Relaxed crystal structures

TbRhSi3 (I4mm), relaxed in r2SCAN:
{"group": "I4mm", "cell": {"a": 4.16, "c": 9.743}, "sites": [["Tb", "2a", 0, 0, 0], ["Rh", "2a", 0, 0, 0.3462], ["Si", "2a", 0, 0, 0.5846], ["Si", "4b", 0, 0.5, 0.2348]]}

CaTc2Si2 (I4/mmm), relaxed in r2SCAN:
{"group": "I4/mmm", "cell": {"a": 4.07, "c": 10.49}, "sites": [["Ca", "2a", 0, 0, 0], ["Tc", "4d", 0, 0.5, 0.25], ["Si", "4e", 0, 0, 0.38]]}

MoTcAlSi2 (I4mm), relaxed in r2SCAN:
{"group": "I4mm", "cell": {"a": 3.129, "c": 13.961}, "sites": [["Al", "2a", 0, 0, 0], ["Mo", "2a", 0, 0, 0.6176], ["Si", "2a", 0, 0, 0.2067], ["Si", "2a", 0, 0, 0.8061], ["Tc", "2a", 0, 0, 0.3892]]}

RuSi4 (R-3m), relaxed in r2SCAN:
{"group": "R-3m", "cell": {"a": 4.02, "c": 17.158}, "sites": [["Ru", "3a", 0, 0, 0], ["Si", "6c", 0, 0, 0.1407], ["Si", "6c", 0, 0, 0.2946]]}

ThRuSi3 (I4mm), relaxed in r2SCAN:
{"group": "I4mm", "cell": {"a": 4.227, "c": 9.908}, "sites": [["Th", "2a", 0, 0, 0], ["Ru", "2a", 0, 0, 0.3391], ["Si", "2a", 0, 0, 0.5764], ["Si", "4b", 0, 0.5, 0.2319]]}
